Relaxed crystal structures

Ni3(SeO3)3·H2O (P-1), relaxed in r2SCAN+U:
{"group": "P-1", "cell": {"a": 8.001, "b": 8.168, "c": 8.429, "alpha": 69.51, "beta": 62.61, "gamma": 67.88}, "sites": [["Ni", "1a", 0, 0, 0], ["Ni", "1h", 0.5, 0.5, 0.5], ["Ni", "2i", 0.1522, 0.5375, 0.3008], ["Ni", "2i", 0.2103, 0.3669, 0.8898], ["H", "2i", 0.4407, 0.3131, 0.0921], ["H", "2i", 0.4634, 0.621, 0.8191], ["Se", "2i", 0.0676, 0.7368, 0.7363], ["Se", "2i", 0.2981, 0.1701, 0.5604], ["Se", "2i", 0.3246, 0.8298, 0.2027], ["O", "2i", 0.0373, 0.4462, 0.17], ["O", "2i", 0.0503, 0.1914, 0.0624], ["O", "2i", 0.096, 0.3276, 0.5251], ["O", "2i", 0.1983, 0.7872, 0.1106], ["O", "2i", 0.209, 0.016, 0.7436], ["O", "2i", 0.2924, 0.6048, 0.7399], ["O", "2i", 0.306, 0.6373, 0.3768], ["O", "2i", 0.3641, 0.2904, 0.6456], ["O", "2i", 0.4139, 0.3757, 0.1864], ["O", "2i", 0.4445, 0.2244, 0.9522]]}

Cs2Ni2As2O3(AsO4)2 (P3), relaxed in r2SCAN+U:
{"group": "P3", "cell": {"a": 5.025, "c": 14.957}, "sites": [["Ni", "1b", "1/3", "2/3", 0.998], ["Ni", "1c", "2/3", "1/3", 0.0022], ["Cs", "1b", "1/3", "2/3", 0.2579], ["Cs", "1c", "2/3", "1/3", 0.7424], ["As", "1a", 0, 0, 0.115], ["As", "1a", 0, 0, 0.8852], ["As", "1b", "1/3", "2/3", 0.5573], ["As", "1c", "2/3", "1/3", 0.4428], ["O", "1a", 0, 0, 0.2269], ["O", "1a", 0, 0, 0.7734], ["O", "3d", 0.3218, 0.9954, 0.0794], ["O", "3d", 0.6782, 0.0046, 0.9208], ["O", "3d", 0.3818, 0, 0.5001]]}

Cs2Ni2As2O3(AsO4)2 (P1), relaxed in r2SCAN+U:
{"group": "P1", "cell": {"a": 4.978, "b": 5.02, "c": 15.598, "alpha": 90.76, "beta": 89.99, "gamma": 119.72}, "sites": [["Cs", "1a", 0, 0, 0], ["Cs", "1a", 0.3232, 0.6478, 0.5036], ["Ni", "1a", 0.3291, 0.6574, 0.7537], ["Ni", "1a", 0.9956, 0.9906, 0.7499], ["As", "1a", -0.0372, -0.0006, 0.3035], ["As", "1a", 0.2875, 0.6488, 0.2003], ["As", "1a", 0.6591, 0.3179, 0.6412], ["As", "1a", 0.6656, 0.33, 0.8623], ["O", "1a", -0.0202, 0.3242, 0.2519], ["O", "1a", 0.1199, 0.8892, 0.2136], ["O", "1a", 0.5549, 0.7592, 0.2901], ["O", "1a", 0.3361, 0.3238, 0.8281], ["O", "1a", 0.3383, -0.0066, 0.6753], ["O", "1a", 0.6559, 0.642, 0.6753], ["O", "1a", 0.6562, 0.3122, 0.5339], ["O", "1a", 0.6688, 0.3356, 0.9696], ["O", "1a", 0.6687, 0.006, 0.8282], ["O", "1a", 0.9864, 0.6546, 0.8283], ["O", "1a", 0.9886, 0.3243, 0.6756]]}

Cs2Ni2As2O3(AsO4)2 (P1), relaxed in HSE06:
{"group": "P1", "cell": {"a": 4.98, "b": 5.023, "c": 16.369, "alpha": 90.71, "beta": 90, "gamma": 119.69}, "sites": [["Cs", "1a", 0, 0, 0], ["Cs", "1a", 0.3242, 0.6498, 0.5254], ["Ni", "1a", 0.3293, 0.6584, 0.7646], ["Ni", "1a", 0.9961, 0.9915, 0.7608], ["As", "1a", -0.0876, -0.0003, 0.3115], ["As", "1a", 0.2376, 0.6501, 0.214], ["As", "1a", 0.6597, 0.3195, 0.6577], ["As", "1a", 0.6657, 0.3304, 0.8677], ["O", "1a", -0.0657, 0.3251, 0.2628], ["O", "1a", 0.0679, 0.887, 0.2268], ["O", "1a", 0.506, 0.7632, 0.2986], ["O", "1a", 0.3379, 0.3241, 0.8349], ["O", "1a", 0.3408, -0.0034, 0.6902], ["O", "1a", 0.6562, 0.6414, 0.6903], ["O", "1a", 0.6572, 0.3144, 0.5557], ["O", "1a", 0.6684, 0.3354, 0.9698], ["O", "1a", 0.6692, 0.0085, 0.8351], ["O", "1a", 0.9847, 0.6533, 0.8352], ["O", "1a", 0.9875, 0.3258, 0.6905]]}

Cs3Ni2AsO2(AsO4)2 (P1), relaxed in r2SCAN+U:
{"group": "P1", "cell": {"a": 5.044, "b": 5.103, "c": 29.69, "alpha": 81.8, "beta": 89.99, "gamma": 119.63}, "sites": [["Ni", "1a", 0.1072, 0.2838, 0.3244], ["Ni", "1a", 0.7728, 0.6153, 0.3265], ["Ni", "1a", 0.5782, 0.2311, 0.6794], ["Ni", "1a", 0.2438, 0.5625, 0.6816], ["Cs", "1a", 0.5646, 0.2013, 0.1032], ["Cs", "1a", 0.8439, 0.7547, 0.1946], ["Cs", "1a", 0.0363, 0.1444, 0.4563], ["Cs", "1a", 0.3146, 0.7018, 0.5498], ["Cs", "1a", 0.5073, 0.0915, 0.8115], ["Cs", "1a", 0.7823, 0.6449, 0.9031], ["As", "1a", -0.018, 0.0657, 0.0305], ["As", "1a", 0.3437, 0.7939, 0.9757], ["As", "1a", 0.4727, 1.0132, 0.2675], ["As", "1a", 0.4073, 0.8858, 0.3834], ["As", "1a", -0.0563, -0.0395, 0.6225], ["As", "1a", 0.8784, -0.1669, 0.7384], ["O", "1a", 0.3196, 0.0636, 0.0078], ["O", "1a", 0.6932, 0.8089, 0.9965], ["O", "1a", 0.9036, 0.8456, 0.0834], ["O", "1a", 0.4722, -0.001, 0.9216], ["O", "1a", 0.5046, 0.076, 0.2103], ["O", "1a", 0.3755, 0.8232, 0.4406], ["O", "1a", -0.0245, 0.0232, 0.5653], ["O", "1a", 0.8465, 0.7704, 0.7956], ["O", "1a", 0.1368, 0.9892, 0.2855], ["O", "1a", 0.4665, 0.6748, 0.2854], ["O", "1a", 0.781, 0.3163, 0.2854], ["O", "1a", 0.7432, 0.9099, 0.3654], ["O", "1a", 0.4135, 0.2242, 0.3655], ["O", "1a", 0.099, 0.5828, 0.3655], ["O", "1a", 0.6078, -0.0635, 0.6405], ["O", "1a", -0.0625, 0.6221, 0.6404], ["O", "1a", 0.2521, 0.2636, 0.6404], ["O", "1a", 0.2142, -0.1429, 0.7204], ["O", "1a", 0.8846, 0.1715, 0.7205], ["O", "1a", 0.57, 0.5301, 0.7205]]}

Cs3Ni2AsO2(AsO4)2 (P1), relaxed in r2SCAN+U:
{"group": "P1", "cell": {"a": 5.048, "b": 8.722, "c": 15.172, "alpha": 86.64, "beta": 90.2, "gamma": 90.01}, "sites": [["Ni", "1a", 0.4653, 0.9173, 0.498], ["Ni", "1a", 0.4654, 0.5836, 0.502], ["Ni", "1a", 0.9641, 0.417, 0.4943], ["Ni", "1a", 0.9642, 0.0834, 0.4983], ["Cs", "1a", 0.4654, 0.9036, 0.7559], ["Cs", "1a", 0.4576, 0.6222, 0.2476], ["Cs", "1a", 0.9703, 0.3783, 0.7488], ["Cs", "1a", 0.9669, 0.0971, 0.2404], ["Cs", "1a", 0.4828, 0.3327, 0.0696], ["Cs", "1a", 0.9807, 0.6683, 0.9268], ["As", "1a", 0.4669, 0.2395, 0.6082], ["As", "1a", 0.4652, 0.2626, 0.3821], ["As", "1a", 0.965, 0.7382, 0.6142], ["As", "1a", 0.962, 0.7612, 0.3882], ["As", "1a", -0.0444, 0.0928, 0.9413], ["As", "1a", 0.4566, 0.908, 0.0551], ["O", "1a", 0.4709, 0.2297, 0.7182], ["O", "1a", 0.4675, 0.2755, 0.2711], ["O", "1a", 0.9637, 0.7253, 0.7252], ["O", "1a", 0.9569, 0.7709, 0.2781], ["O", "1a", 0.7889, 0.2445, 0.5727], ["O", "1a", 0.2991, 0.4027, 0.5737], ["O", "1a", 0.3057, 0.0803, 0.5744], ["O", "1a", 0.2881, 0.7444, 0.5797], ["O", "1a", 0.8022, 0.9033, 0.5787], ["O", "1a", 0.8082, 0.5789, 0.578], ["O", "1a", 0.1419, 0.2563, 0.4165], ["O", "1a", 0.6278, 0.0973, 0.4176], ["O", "1a", 0.6216, 0.4219, 0.4184], ["O", "1a", 0.6402, 0.7561, 0.4237], ["O", "1a", 0.1302, 0.598, 0.4226], ["O", "1a", 0.1237, 0.9203, 0.4219], ["O", "1a", 0.2839, 0.006, 0.9603], ["O", "1a", 0.7846, 0.9948, 0.0361], ["O", "1a", 0.9869, 0.2717, -0.0213], ["O", "1a", 0.4867, 0.729, 1.0177]]}

Cs3Ni2AsO2(AsO4)2 (P1), relaxed in r2SCAN+U:
{"group": "P1", "cell": {"a": 5.08, "b": 8.705, "c": 30.154, "alpha": 84.88, "beta": 90.01, "gamma": 90}, "sites": [["Ni", "1a", 0.465, 0.9163, 0.2517], ["Ni", "1a", 0.4651, 0.5813, 0.254], ["Ni", "1a", 0.9647, 0.4153, 0.2511], ["Ni", "1a", 0.9647, 0.0822, 0.2529], ["Ni", "1a", 0.4669, 0.4733, 0.5998], ["Ni", "1a", 0.4669, 0.1402, 0.6015], ["Ni", "1a", 0.966, -0.0259, 0.5988], ["Ni", "1a", 0.9661, 0.6392, 0.601], ["Cs", "1a", 0.4648, 0.8744, 0.3808], ["Cs", "1a", 0.4604, 0.6374, 0.1251], ["Cs", "1a", 0.9666, 0.3735, 0.3805], ["Cs", "1a", 0.968, 0.1107, 0.1229], ["Cs", "1a", 0.468, 0.4447, 0.7297], ["Cs", "1a", 0.465, 0.1819, 0.4722], ["Cs", "1a", 0.967, 0.9182, 0.7276], ["Cs", "1a", 0.9663, 0.6811, 0.4719], ["Cs", "1a", 0.4755, 0.3404, 0.0398], ["Cs", "1a", 0.9824, 0.6213, 0.9685], ["Cs", "1a", 0.4822, 0.9341, 0.8843], ["Cs", "1a", 0.9747, 0.2151, 0.8128], ["As", "1a", 0.4657, 0.2311, 0.3089], ["As", "1a", 0.4656, 0.2675, 0.1946], ["As", "1a", 0.965, 0.7313, 0.3096], ["As", "1a", 0.9632, 0.7652, 0.1966], ["As", "1a", 0.467, 0.7902, 0.6561], ["As", "1a", 0.4662, 0.8241, 0.5431], ["As", "1a", 0.967, 0.288, 0.6581], ["As", "1a", 0.9658, 0.3244, 0.5437], ["As", "1a", 0.9931, 0.1091, 0.9688], ["As", "1a", 0.5031, 0.9102, 0.0198], ["As", "1a", 1.0026, 0.6452, 0.8329], ["As", "1a", 0.4926, 0.4463, 0.8839], ["O", "1a", 0.4673, 0.2138, 0.3647], ["O", "1a", 0.4675, 0.2861, 0.1386], ["O", "1a", 0.9642, 0.7141, 0.3654], ["O", "1a", 0.9605, 0.7815, 0.1411], ["O", "1a", 0.4682, 0.774, 0.7116], ["O", "1a", 0.4669, 0.8414, 0.4873], ["O", "1a", 0.9667, 0.2694, 0.7141], ["O", "1a", 0.9643, 0.3417, 0.488], ["O", "1a", 0.7866, 0.2385, 0.2912], ["O", "1a", 0.2996, 0.3968, 0.2915], ["O", "1a", 0.3058, 0.0743, 0.2913], ["O", "1a", 0.2868, 0.7388, 0.2923], ["O", "1a", 0.8009, 0.8978, 0.2919], ["O", "1a", 0.8071, 0.5734, 0.292], ["O", "1a", 0.144, 0.2592, 0.212], ["O", "1a", 0.6291, 0.1007, 0.2122], ["O", "1a", 0.6232, 0.4243, 0.2128], ["O", "1a", 0.6421, 0.7585, 0.2142], ["O", "1a", 0.1301, 0.5998, 0.2141], ["O", "1a", 0.1236, 0.9232, 0.2136], ["O", "1a", 0.7884, 0.7969, 0.6386], ["O", "1a", 0.3008, 0.9558, 0.6385], ["O", "1a", 0.3074, 0.6322, 0.639], ["O", "1a", 0.2883, 0.2963, 0.6406], ["O", "1a", 0.8027, 0.4547, 0.6405], ["O", "1a", 0.8085, 0.1313, 0.64], ["O", "1a", 0.1444, 0.8167, 0.5604], ["O", "1a", 0.6305, 0.6577, 0.5608], ["O", "1a", 0.6242, -0.0179, 0.5607], ["O", "1a", 0.6449, 0.317, 0.5615], ["O", "1a", 0.1317, 0.1586, 0.5612], ["O", "1a", 0.1255, 0.4812, 0.5614], ["O", "1a", 0.3146, 0.017, 0.974], ["O", "1a", 0.8138, 0.935, -0.0104], ["O", "1a", 0.9767, 0.2249, 1.0112], ["O", "1a", 0.4572, 0.7221, 0.0116], ["O", "1a", 0.3132, 0.6204, 0.8632], ["O", "1a", 0.8141, 0.5384, 0.8788], ["O", "1a", 0.9569, 0.8334, 0.8411], ["O", "1a", 0.4761, 0.3307, 0.8415]]}
